Relaxed point defects in CsAgTe (Cmcm)

Each is one defect in a periodic cell, named by the atoms that it adds and removes. Nearby atoms may have rearranged, and its site needn't be the most stable one. Unless it was free, the lattice is the bulk crystal's, which may come from another functional.

One Te vacancy (Ag16Cs16Te15, charge +2), relaxed in r2SCAN:
47
Lattice="7.6706 -9.2205 -7.2939 7.6706 9.2205 -7.2939 7.6706 -9.2205 7.2939" pbc="T T T"
Ag 15.32 -0.271 -14.12
Ag 15.218 -0.285 -11.407
Ag 11.521 -4.597 -10.913
Te 15.356 -1.782 -9.223
Te 11.537 2.704 -9.156
Te 11.466 -6.507 -9.091
Te 19.225 -6.512 -9.081
Cs 15.346 -5.843 -9.099
Cs 11.484 -1.232 -9.104
Ag 15.327 -9.186 -7.255
Ag 11.498 -4.603 -7.274
Cs 11.599 -8.015 -5.47
Cs 19.027 -8.005 -5.472
Te 15.317 -7.245 -5.47
Cs 15.341 -3.274 -5.469
Cs 7.676 -3.149 -5.469
Te 11.525 -2.688 -5.469
Cs 11.509 1.259 -5.471
Te 7.67 1.798 -5.47
Cs 7.692 5.552 -5.473
Ag 15.332 -9.185 -3.684
Ag 11.491 -4.602 -3.663
Ag 11.514 -13.831 -3.619
Ag 7.671 0.004 -3.553
Cs 15.347 -15.026 -1.906
Te 15.348 -11.123 -1.901
Cs 11.54 -10.452 -1.823
Te 11.453 -6.505 -1.844
Cs 15.331 -5.843 -1.841
Cs 3.876 -1.231 -1.826
Cs 11.491 -1.229 -1.83
Cs 7.656 -5.809 -1.738
Te 7.681 -1.902 -1.745
Te 15.366 -1.779 -1.712
Ag 15.344 -9.215 -0.095
Ag 11.517 -13.821 0.021
Ag 7.676 -9.178 -0.033
Ag 3.838 -4.613 -0.033
Ag 11.514 -4.595 -0.022
Te 11.497 -11.906 1.826
Cs 11.5 -7.963 1.824
Te 7.666 -7.317 1.825
Cs 7.674 -3.357 1.822
Te 3.788 -2.736 1.819
Te 11.587 -2.712 1.828
Ag 11.508 -13.819 3.631
Ag 7.679 -9.177 3.684

One Te vacancy (Ag16Cs16Te15, charge -2), relaxed in r2SCAN:
47
Lattice="7.6706 -9.2205 -7.2939 7.6706 9.2205 -7.2939 7.6706 -9.2205 7.2939" pbc="T T T"
Ag 11.46 -4.56 -10.599
Te 15.362 -1.651 -9.246
Cs 11.538 -1.266 -9.155
Te 11.461 2.48 -9.157
Te 11.542 -6.759 -9.066
Te 19.172 -6.755 -9.065
Cs 15.352 -5.743 -9.114
Ag 11.48 -4.524 -7.588
Ag 7.66 -9.168 -6.82
Cs 11.442 -7.964 -5.472
Cs 19.223 -7.965 -5.467
Te 15.329 -7.315 -5.471
Cs 15.346 -3.314 -5.484
Cs 7.678 -3.118 -5.469
Te 11.509 -2.888 -5.471
Cs 11.506 1.374 -5.466
Te 7.666 1.901 -5.466
Cs 7.675 5.904 -5.469
Ag 7.666 -9.153 -4.172
Ag 15.353 -9.142 -3.546
Ag 7.648 0.111 -3.498
Ag 3.851 -4.533 -3.37
Ag 11.479 -4.542 -3.376
Ag 11.568 -13.789 -3.316
Cs 7.646 -6.068 -1.951
Cs 11.519 -10.494 -1.856
Te 11.494 -6.744 -1.864
Te 15.367 -11.164 -1.83
Cs 15.315 -5.746 -1.824
Te 7.658 -1.948 -1.815
Cs 3.812 -1.283 -1.793
Cs 11.51 -1.286 -1.794
Cs 15.36 -15.286 -1.68
Te 15.331 -1.698 -1.72
Ag 11.522 -13.755 -0.28
Ag 3.872 -4.572 -0.302
Ag 11.432 -4.576 -0.305
Ag 15.36 -9.11 -0.141
Ag 7.652 0.078 -0.104
Ag 7.683 -9.15 0.032
Te 11.512 -12.105 1.822
Cs 11.5 -7.836 1.831
Te 7.666 -7.216 1.833
Cs 7.675 -3.349 1.826
Te 3.855 -2.969 1.835
Te 11.493 -2.975 1.831
Ag 7.656 -9.166 3.617

One Te vacancy (Ag16Cs16Te15, charge +1, atomic moments summing to 0.4 μB), relaxed in r2SCAN:
47
Lattice="7.6706 -9.2205 -7.2939 7.6706 9.2205 -7.2939 7.6706 -9.2205 7.2939" pbc="T T T"
Ag 15.297 -0.227 -14.116
Ag 15.255 -0.236 -11.408
Ag 11.508 -4.615 -10.911
Te 15.351 -1.778 -9.237
Te 11.53 2.696 -9.171
Te 11.473 -6.516 -9.073
Te 19.215 -6.519 -9.066
Cs 15.345 -5.829 -9.114
Cs 11.497 -1.241 -9.118
Ag 15.328 -9.184 -7.258
Ag 11.5 -4.597 -7.269
Cs 11.562 -8.028 -5.469
Cs 19.061 -8.023 -5.472
Te 15.314 -7.243 -5.47
Cs 15.342 -3.274 -5.47
Cs 7.673 -3.141 -5.47
Te 11.517 -2.674 -5.467
Cs 11.508 1.263 -5.47
Te 7.67 1.81 -5.47
Cs 7.692 5.595 -5.471
Ag 15.328 -9.184 -3.682
Ag 11.495 -4.599 -3.668
Ag 11.526 -13.844 -3.614
Ag 7.674 0.005 -3.556
Cs 15.345 -15.046 -1.907
Te 15.348 -11.126 -1.9
Te 11.459 -6.517 -1.863
Cs 11.528 -10.459 -1.83
Cs 15.329 -5.828 -1.825
Cs 3.865 -1.237 -1.817
Cs 11.504 -1.238 -1.818
Cs 7.658 -5.828 -1.738
Te 7.685 -1.905 -1.746
Te 15.359 -1.773 -1.698
Ag 15.345 -9.215 -0.09
Ag 11.518 -13.816 0.028
Ag 7.675 -9.185 -0.035
Ag 3.847 -4.624 -0.039
Ag 11.498 -4.614 -0.028
Te 11.501 -11.888 1.825
Cs 11.5 -7.956 1.824
Te 7.668 -7.318 1.824
Cs 7.686 -3.356 1.824
Te 3.806 -2.751 1.82
Te 11.569 -2.736 1.825
Ag 11.512 -13.816 3.622
Ag 7.675 -9.184 3.684

One Cs vacancy (Ag16Cs15Te16, charge -1), relaxed in r2SCAN:
47
Lattice="7.6706 -9.2205 -7.2939 7.6706 9.2205 -7.2939 7.6706 -9.2205 7.2939" pbc="T T T"
Ag 15.338 -0.07 -10.908
Cs 15.349 -5.883 -9.173
Te 11.488 -6.535 -9.138
Te 19.207 -6.534 -9.14
Te 15.321 -1.949 -9.075
Cs 11.475 -1.243 -9.092
Te 11.539 2.69 -9.11
Ag 11.52 -4.637 -7.299
Ag 19.171 -4.637 -7.302
Ag 11.513 4.594 -7.288
Ag 15.351 -9.147 -7.165
Ag 7.673 -0.107 -7.248
Cs 11.532 -7.992 -5.479
Cs 19.17 -7.994 -5.478
Te 7.678 -7.452 -5.482
Te 15.357 -7.122 -5.48
Cs 15.348 -3.299 -5.486
Te 11.401 -2.742 -5.479
Cs 11.522 1.182 -5.476
Te 7.691 1.855 -5.478
Cs 7.668 5.816 -5.479
Ag 15.34 -9.153 -3.805
Ag 11.515 -4.635 -3.658
Ag 19.174 -4.636 -3.658
Ag 7.677 -0.104 -3.705
Ag 11.508 4.596 -3.66
Cs 7.678 -5.62 -2.165
Te 15.327 -11.026 -1.968
Te 15.337 -1.954 -1.886
Cs 3.847 -1.245 -1.859
Cs 11.486 -1.246 -1.86
Cs 11.51 -10.466 -1.801
Te 11.488 -6.533 -1.817
Cs 15.349 -5.892 -1.787
Te 7.665 -1.808 -1.7
Cs 15.349 -14.841 -1.505
Ag 15.342 -0.071 -0.056
Ag 7.671 -9.168 -0.042
Ag 11.501 -4.626 0.002
Te 11.595 -11.962 1.813
Cs 11.529 -8.042 1.814
Te 7.692 -7.292 1.816
Cs 7.668 -3.427 1.814
Te 3.812 -2.709 1.819
Te 11.523 -2.712 1.818
Ag 11.501 -4.623 3.637
Ag 7.679 -9.167 3.676

One Ag vacancy (Ag15Cs16Te16, charge -1), relaxed in r2SCAN:
47
Lattice="7.6706 -9.2205 -7.2939 7.6706 9.2205 -7.2939 7.6706 -9.2205 7.2939" pbc="T T T"
Ag 11.507 -4.605 -10.941
Te 11.546 -6.557 -9.159
Te 19.132 -6.558 -9.159
Cs 15.339 -5.857 -9.209
Cs 11.524 -1.191 -9.107
Te 11.467 2.754 -9.077
Te 15.358 -2.037 -8.981
Ag 11.482 -4.622 -7.371
Ag 7.675 0.004 -7.294
Ag 11.48 4.627 -7.222
Cs 7.674 6.791 -5.72
Cs 15.348 -3.557 -5.511
Cs 7.677 -3.5 -5.524
Te 11.488 -2.74 -5.523
Cs 11.501 1.202 -5.489
Te 7.661 1.963 -5.523
Cs 11.461 -7.938 -5.441
Cs 19.193 -7.938 -5.439
Te 15.326 -7.375 -5.423
Te 7.655 -7.398 -5.187
Ag 15.341 -0.126 -4.104
Ag 11.507 -4.6 -3.651
Ag 7.67 0.024 -3.736
Ag 11.508 -13.826 -3.646
Ag 15.342 -9.238 -3.559
Ag 7.667 -9.09 -3.191
Te 15.355 -1.82 -2.111
Te 7.686 -1.842 -1.874
Cs 3.816 -1.277 -1.858
Cs 11.552 -1.278 -1.855
Te 15.361 -11.175 -1.772
Cs 11.516 -10.412 -1.813
Te 11.527 -6.465 -1.783
Cs 7.662 -5.659 -1.782
Cs 15.334 -5.715 -1.775
Cs 15.338 -16.012 -1.576
Ag 11.534 -13.842 -0.079
Ag 7.67 -9.22 -0.002
Ag 7.669 0.001 -0.001
Ag 11.528 -4.591 0.072
Te 7.663 -7.182 1.683
Te 11.541 -11.964 1.772
Cs 11.496 -8.02 1.807
Cs 7.675 -3.361 1.914
Te 3.882 -2.66 1.861
Te 11.468 -2.658 1.862
Ag 11.505 -13.822 3.645

One interstitial Ag atom (Ag17Cs16Te16, charge +1), relaxed in r2SCAN:
49
Lattice="7.6706 -9.2205 -7.2939 7.6706 9.2205 -7.2939 7.6706 -9.2205 7.2939" pbc="T T T"
Ag 11.586 -4.487 -10.892
Cs 11.992 -0.91 -9.43
Te 11.458 2.898 -9.195
Te 11.565 -6.419 -9.097
Te 19.229 -6.388 -9.076
Cs 15.403 -5.951 -9.049
Te 15.567 -2.016 -9.026
Ag 11.557 -4.403 -7.411
Ag 9.632 -2.242 -7.248
Ag 7.651 -0.135 -7.078
Te 11.672 -2.461 -5.568
Cs 11.536 -7.919 -5.521
Cs 19.192 -7.851 -5.542
Cs 11.421 1.485 -5.487
Cs 7.791 5.839 -5.461
Te 7.7 -7.468 -5.41
Cs 15.386 -3.513 -5.431
Te 7.576 1.911 -5.432
Te 15.38 -7.485 -5.326
Cs 7.254 -3.668 -5.153
Ag 11.385 -4.426 -3.798
Ag 7.628 -0.071 -3.689
Ag 15.281 -0.06 -3.707
Ag 11.592 -13.688 -3.585
Ag 7.846 -9.339 -3.568
Ag 15.522 -9.336 -3.462
Te 11.45 -6.313 -1.966
Cs 11.563 -10.261 -1.859
Te 15.287 -1.95 -1.871
Cs 15.399 -15.213 -1.785
Cs 15.292 -5.866 -1.758
Te 7.666 -1.933 -1.82
Cs 3.8 -1.139 -1.818
Cs 11.477 -1.112 -1.797
Te 15.278 -11.272 -1.658
Cs 7.64 -5.928 -1.745
Ag 11.547 -4.475 -0.078
Ag 11.445 -13.639 -0.032
Ag 3.912 -4.454 -0.041
Ag 15.295 -0.095 0.002
Ag 7.762 -9.317 0.084
Ag 7.668 -0.099 0.073
Te 11.371 -11.71 1.774
Cs 11.413 -7.801 1.791
Te 7.586 -7.332 1.816
Cs 7.779 -3.41 1.827
Te 3.968 -2.609 1.844
Te 11.6 -2.639 1.814
Ag 11.367 -13.641 3.577

Te in place of one Cs atom (Ag16Cs15Te17, charge +1), loosely relaxed in r2SCAN:
48
Lattice="7.6706 -9.2205 -7.2939 7.6706 9.2205 -7.2939 7.6706 -9.2205 7.2939" pbc="T T T"
Ag 15.335 -0.209 -10.911
Cs 15.345 -5.624 -9.166
Cs 11.503 -1.233 -9.163
Te 11.459 2.704 -9.214
Te 11.535 -6.351 -9.002
Te 19.152 -6.349 -8.992
Te 15.338 -1.845 -8.85
Ag 11.163 -4.507 -7.163
Ag 7.662 -0.22 -6.714
Te 15.318 -7.741 -5.964
Te 7.651 -7.703 -5.597
Cs 7.669 5.918 -5.555
Cs 11.484 -8.001 -5.48
Cs 19.155 -8.007 -5.482
Cs 15.414 -3.609 -5.499
Te 10.794 -2.605 -5.362
Cs 11.506 1.419 -5.444
Te 7.649 2.08 -5.29
Te 7.693 -2.694 -5.087
Ag 15.333 -9.287 -3.818
Ag 7.679 -0.065 -3.739
Ag 15.352 -0.029 -3.67
Ag 11.534 -13.77 -3.622
Ag 19.151 -13.769 -3.631
Ag 4.114 -4.558 -3.641
Ag 11.218 -4.558 -3.629
Te 7.719 -2.323 -2.235
Cs 7.647 -6.123 -2.055
Te 15.382 -2.143 -2.078
Cs 11.506 -10.459 -1.865
Te 11.49 -6.526 -1.91
Cs 15.317 -6.29 -1.752
Cs 3.777 -1.134 -1.758
Cs 11.646 -1.135 -1.768
Te 15.343 -10.869 -1.701
Cs 15.35 -14.878 -1.522
Ag 7.674 0.012 -0.865
Ag 15.358 -0.227 -0.264
Ag 3.839 -4.595 -0.113
Ag 11.46 -4.597 -0.113
Ag 11.872 -13.729 0.143
Ag 7.662 -9.158 0.261
Te 3.862 -2.734 1.758
Te 11.475 -2.73 1.752
Te 12.25 -11.821 1.937
Cs 11.472 -7.809 1.854
Te 7.65 -7.18 1.994
Cs 7.668 -3.358 1.956

Te in place of one Cs atom (Ag16Cs15Te17, charge -1), relaxed in r2SCAN:
48
Lattice="7.6706 -9.2205 -7.2939 7.6706 9.2205 -7.2939 7.6706 -9.2205 7.2939" pbc="T T T"
Ag 11.503 -4.608 -10.939
Ag 15.336 -0.157 -10.841
Cs 15.349 -6.143 -9.255
Te 11.442 -6.516 -9.121
Te 19.259 -6.511 -9.116
Cs 11.483 -1.233 -9.147
Te 11.559 2.711 -9.132
Te 15.335 -2.046 -9.01
Ag 11.305 -4.638 -7.284
Ag 15.34 -9.016 -6.941
Ag 7.665 -0.479 -6.947
Cs 11.567 -7.993 -5.477
Cs 19.083 -7.995 -5.48
Te 7.653 -7.606 -5.477
Te 15.32 -6.803 -5.482
Cs 15.375 -3.177 -5.475
Te 7.699 -2.984 -5.473
Te 10.804 -2.782 -5.476
Cs 11.474 1.268 -5.48
Te 7.653 1.828 -5.477
Cs 7.674 5.753 -5.476
Ag 15.327 -9.014 -4.02
Ag 7.682 -0.472 -3.998
Ag 4.049 -4.636 -3.68
Ag 11.287 -4.64 -3.665
Ag 11.524 -13.829 -3.645
Cs 7.656 -5.402 -2.382
Te 15.338 -10.817 -2.147
Cs 11.518 -10.459 -1.85
Te 15.369 -2.053 -1.935
Te 11.409 -6.519 -1.829
Cs 3.877 -1.234 -1.807
Cs 11.513 -1.235 -1.807
Cs 15.32 -6.155 -1.701
Te 7.699 -1.605 -1.514
Cs 15.352 -14.624 -1.284
Ag 7.66 -9.187 -0.065
Ag 15.346 -0.158 -0.11
Ag 11.735 -13.857 0.021
Ag 3.839 -4.607 -0.014
Ag 11.488 -4.61 -0.013
Te 12.246 -11.995 1.819
Cs 11.506 -7.957 1.819
Te 7.65 -7.35 1.826
Cs 7.674 -3.482 1.817
Te 3.798 -2.712 1.818
Te 11.548 -2.713 1.817
Ag 7.67 -9.191 3.713

Te in place of one Cs atom (Ag16Cs15Te17, charge -2, atomic moments summing to 0.6 μB), loosely relaxed in r2SCAN:
48
Lattice="7.6706 -9.2205 -7.2939 7.6706 9.2205 -7.2939 7.6706 -9.2205 7.2939" pbc="T T T"
Ag 15.331 -0.148 -10.875
Cs 15.344 -6.167 -9.258
Te 11.401 -6.529 -9.13
Te 19.286 -6.529 -9.13
Te 15.342 -2.048 -9.069
Cs 11.482 -1.276 -9.084
Te 11.591 2.685 -9.112
Ag 11.605 -4.647 -7.29
Ag 19.12 -4.647 -7.286
Ag 11.508 4.589 -7.291
Ag 15.334 -8.963 -6.905
Ag 7.671 -0.537 -6.915
Cs 11.552 -7.988 -5.475
Cs 19.074 -7.991 -5.476
Te 7.644 -7.575 -5.482
Te 15.307 -6.725 -5.481
Cs 15.376 -3.117 -5.477
Te 7.724 -2.963 -5.486
Te 11.565 -2.745 -5.468
Cs 11.45 1.2 -5.474
Te 7.646 1.836 -5.476
Cs 7.676 5.744 -5.476
Ag 15.322 -8.966 -4.063
Ag 7.679 -0.544 -4.043
Ag 11.593 -4.653 -3.652
Ag 19.092 -4.648 -3.655
Ag 11.518 4.591 -3.659
Cs 7.654 -5.29 -2.48
Te 15.339 -10.75 -2.186
Te 15.375 -2.062 -1.88
Cs 3.886 -1.265 -1.859
Cs 11.511 -1.268 -1.861
Cs 11.529 -10.492 -1.795
Te 11.371 -6.538 -1.816
Cs 15.32 -6.178 -1.7
Te 7.7 -1.535 -1.478
Cs 15.347 -14.516 -1.197
Ag 7.661 -9.197 -0.101
Ag 15.342 -0.151 -0.086
Ag 11.494 -4.633 0.002
Te 11.516 -11.961 1.824
Cs 11.514 -8.016 1.82
Te 7.647 -7.389 1.827
Cs 7.676 -3.497 1.814
Te 3.802 -2.717 1.819
Te 11.548 -2.717 1.817
Ag 11.503 -4.625 3.638
Ag 7.671 -9.204 3.747

Te in place of one Ag atom (Ag15Cs16Te17, charge +1), relaxed in r2SCAN:
48
Lattice="7.6706 -9.2205 -7.2939 7.6706 9.2205 -7.2939 7.6706 -9.2205 7.2939" pbc="T T T"
Ag 15.315 -0.056 -10.899
Te 19.172 -6.373 -9.273
Te 11.519 -6.361 -9.178
Cs 15.354 -5.956 -9.059
Te 15.258 -1.97 -9.103
Cs 11.399 -1.204 -9.134
Te 11.675 2.737 -9.141
Ag 11.395 4.718 -7.434
Ag 11.623 -4.485 -7.321
Ag 15.354 -0.042 -7.31
Ag 15.352 -9.282 -7.182
Te 8.662 -9.898 -6.71
Cs 19.182 -7.919 -5.532
Cs 11.681 -7.762 -5.504
Te 7.659 -7.436 -5.515
Cs 15.505 -3.403 -5.496
Cs 7.828 -3.342 -5.476
Cs 11.668 1.273 -5.535
Te 7.841 1.754 -5.454
Te 15.432 -7.306 -5.429
Te 11.692 -2.643 -5.428
Cs 7.074 5.507 -5.221
Ag 11.139 4.722 -3.8
Ag 18.885 -13.721 -3.724
Ag 15.368 -9.271 -3.67
Ag 3.986 -4.562 -3.651
Ag 11.679 -4.515 -3.577
Ag 7.633 -0.085 -3.584
Cs 3.812 -1.074 -2.034
Te 15.238 -11.198 -1.874
Cs 11.43 -10.411 -1.85
Cs 11.231 -1.103 -1.862
Cs 15.349 -15.184 -1.801
Te 11.659 -6.459 -1.802
Cs 7.831 -5.859 -1.794
Cs 15.497 -5.898 -1.767
Te 7.503 -1.951 -1.728
Te 15.065 -1.775 -1.701
Ag 11.568 -13.759 -0.09
Ag 15.315 -9.307 -0.039
Ag 11.35 -4.512 -0.046
Te 3.49 -2.583 1.661
Te 11.075 -2.597 1.75
Te 11.641 -11.911 1.786
Cs 11.659 -7.93 1.775
Te 7.852 -7.377 1.815
Cs 7.317 -3.46 1.858
Ag 7.723 -9.251 3.642

Cs in place of one Te atom (Ag16Cs17Te15, charge -1), relaxed in r2SCAN:
48
Lattice="7.6706 -9.2205 -7.2939 7.6706 9.2205 -7.2939 7.6706 -9.2205 7.2939" pbc="T T T"
Ag 11.556 -4.652 -10.893
Ag 19.185 -4.679 -10.829
Cs 15.385 -5.991 -9.176
Te 11.536 2.661 -9.194
Te 11.5 -6.554 -9.067
Cs 11.772 -1.284 -9.147
Te 19.299 -6.591 -9.009
Te 15.38 -2.417 -8.94
Ag 15.349 -0.199 -7.458
Ag 11.459 4.555 -7.358
Ag 15.305 -9.213 -7.293
Ag 11.45 -4.628 -7.273
Cs 11.532 -8.153 -5.508
Te 15.277 -7.319 -5.478
Cs 7.55 -6.441 -5.478
Cs 15.348 -3.524 -5.474
Cs 7.688 -2.703 -5.476
Te 11.454 -2.701 -5.477
Cs 11.515 1.247 -5.471
Te 7.681 1.844 -5.471
Cs 7.668 6.695 -5.479
Cs 18.996 -8.161 -5.442
Ag 15.317 -9.211 -3.661
Ag 3.918 -4.628 -3.687
Ag 11.431 -4.635 -3.691
Ag 15.342 -0.2 -3.488
Ag 7.645 0.09 -3.491
Ag 7.579 -8.962 -3.019
Cs 15.399 -14.985 -2.247
Te 15.305 -2.422 -2.016
Te 15.371 -11.128 -1.881
Te 11.413 -6.582 -1.921
Cs 11.295 -10.495 -1.847
Cs 15.309 -5.992 -1.773
Te 7.648 -1.914 -1.774
Cs 3.577 -1.287 -1.798
Cs 11.725 -1.28 -1.811
Cs 7.642 -5.77 -1.403
Ag 15.366 -9.128 -0.158
Ag 11.504 -4.668 -0.106
Ag 11.605 -13.853 0.041
Te 11.578 -11.915 1.82
Cs 11.51 -7.971 1.819
Te 7.68 -7.644 1.822
Cs 7.668 -3.343 1.821
Te 11.447 -2.833 1.791
Te 3.885 -2.854 1.851
Ag 7.818 -8.958 6.656

Ag in place of one Te atom (Ag17Cs16Te15, charge +1), loosely relaxed in r2SCAN:
48
Lattice="7.6706 -9.2205 -7.2939 7.6706 9.2205 -7.2939 7.6706 -9.2205 7.2939" pbc="T T T"
Ag 15.33 0.004 -14.157
Ag 15.332 -0.005 -11.369
Ag 11.488 -4.661 -10.879
Ag 19.206 -4.667 -10.869
Te 15.352 -1.778 -9.4
Te 11.551 2.672 -9.22
Cs 15.349 -5.814 -9.114
Cs 11.505 -1.271 -9.137
Te 11.462 -6.542 -9.023
Te 19.236 -6.548 -9.012
Ag 15.345 -0.017 -7.443
Ag 11.527 4.554 -7.363
Ag 15.331 -9.174 -7.26
Ag 11.457 -4.623 -7.217
Cs 11.571 -8.081 -5.473
Cs 19.04 -8.087 -5.471
Te 15.308 -7.232 -5.47
Ag 7.579 -6.963 -5.462
Cs 15.352 -3.209 -5.476
Cs 7.685 -3.111 -5.47
Te 11.516 -2.652 -5.469
Cs 11.497 1.27 -5.47
Te 7.669 1.82 -5.47
Cs 7.674 5.629 -5.475
Ag 15.33 -9.173 -3.68
Ag 11.447 -4.626 -3.725
Ag 7.672 0.018 -3.549
Ag 15.34 -0.015 -3.506
Cs 15.352 -15.061 -1.97
Te 15.349 -11.119 -1.903
Te 11.442 -6.547 -1.921
Cs 11.523 -10.489 -1.842
Cs 15.33 -5.812 -1.829
Cs 3.852 -1.268 -1.802
Cs 11.503 -1.267 -1.806
Cs 7.661 -5.831 -1.671
Te 7.68 -1.899 -1.743
Te 15.35 -1.766 -1.541
Ag 15.342 -9.203 -0.096
Ag 11.476 -4.662 -0.071
Ag 11.579 -13.847 0.084
Te 11.517 -11.871 1.826
Cs 11.511 -7.949 1.822
Te 7.67 -7.481 1.819
Cs 7.674 -3.383 1.826
Te 3.816 -2.828 1.825
Te 11.531 -2.82 1.819
Ag 11.574 -13.848 3.565

Ag in place of one Te atom (Ag17Cs16Te15, charge -1), relaxed in r2SCAN:
48
Lattice="7.6706 -9.2205 -7.2939 7.6706 9.2205 -7.2939 7.6706 -9.2205 7.2939" pbc="T T T"
Ag 11.523 -4.574 -10.952
Te 11.513 -6.487 -9.135
Te 19.191 -6.489 -9.135
Cs 15.351 -5.919 -9.147
Cs 11.607 -1.206 -9.121
Te 11.491 2.73 -9.096
Te 15.339 -2.176 -8.874
Ag 11.516 -4.568 -7.327
Ag 15.34 -0.034 -7.308
Ag 7.673 0.002 -7.22
Ag 7.662 -7.996 -5.484
Cs 11.282 -7.912 -5.471
Cs 19.377 -7.91 -5.468
Te 15.323 -7.448 -5.467
Cs 15.344 -3.59 -5.486
Cs 7.672 -3.487 -5.468
Te 11.46 -2.7 -5.468
Cs 11.497 1.245 -5.469
Te 7.668 1.976 -5.471
Cs 7.672 6.562 -5.475
Ag 11.499 -13.797 -3.656
Ag 7.67 0.004 -3.72
Ag 15.331 -9.283 -3.588
Ag 3.827 -4.571 -3.611
Ag 11.496 -4.57 -3.609
Ag 15.343 -0.044 -3.64
Ag 7.661 -9.008 -3.032
Te 15.357 -2.193 -2.081
Cs 15.351 -15 -1.94
Te 7.676 -1.919 -1.913
Cs 11.404 -10.426 -1.828
Te 11.483 -6.49 -1.801
Cs 15.323 -5.929 -1.796
Cs 3.739 -1.205 -1.815
Cs 11.622 -1.207 -1.816
Te 15.342 -11.144 -1.73
Cs 7.652 -5.769 -1.698
Ag 7.659 -0.059 -0.055
Ag 11.512 -13.789 -0.035
Ag 3.817 -4.576 0.012
Ag 11.508 -4.575 0.012
Te 11.557 -11.921 1.825
Cs 11.507 -7.975 1.826
Te 7.665 -7.336 1.825
Cs 7.672 -3.342 1.827
Te 3.891 -2.66 1.825
Te 11.451 -2.657 1.824
Ag 7.677 -9.03 6.665
